Relaxed crystal structures

Na2Lu5Au3O10 (R-3m), relaxed in r2SCAN:
{"group": "R-3m", "cell": {"a": 3.387, "c": 87.822}, "sites": [["Au", "3a", 0, 0, 0], ["Au", "6c", 0, 0, 0.1317], ["Na", "6c", 0, 0, 0.0658], ["Lu", "3b", 0, 0, 0.5], ["Lu", "6c", 0, 0, 0.3682], ["Lu", "6c", 0, 0, 0.2365], ["O", "6c", 0, 0, 0.0232], ["O", "6c", 0, 0, 0.2855], ["O", "6c", 0, 0, 0.4172], ["O", "6c", 0, 0, 0.1085], ["O", "6c", 0, 0, 0.1549]]}

Na3Lu5Au2O10 (R-3m), relaxed in r2SCAN:
{"group": "R-3m", "cell": {"a": 3.361, "c": 86.039}, "sites": [["Na", "3a", 0, 0, 0], ["Na", "6c", 0, 0, 0.135], ["Au", "6c", 0, 0, 0.0675], ["Lu", "3b", 0, 0, 0.5], ["Lu", "6c", 0, 0, 0.3651], ["Lu", "6c", 0, 0, 0.2301], ["O", "6c", 0, 0, 0.315], ["O", "6c", 0, 0, 0.0438], ["O", "6c", 0, 0, 0.0912], ["O", "6c", 0, 0, 0.45], ["O", "6c", 0, 0, 0.1799]]}

NaLu2AuO4 (R-3m), relaxed in r2SCAN:
{"group": "R-3m", "cell": {"a": 3.348, "c": 35.961}, "sites": [["Na", "3a", 0, 0, 0], ["Au", "3b", 0, 0, 0.5], ["Lu", "6c", 0, 0, 0.0809], ["O", "6c", 0, 0, 0.2852], ["O", "6c", 0, 0, 0.4433]]}
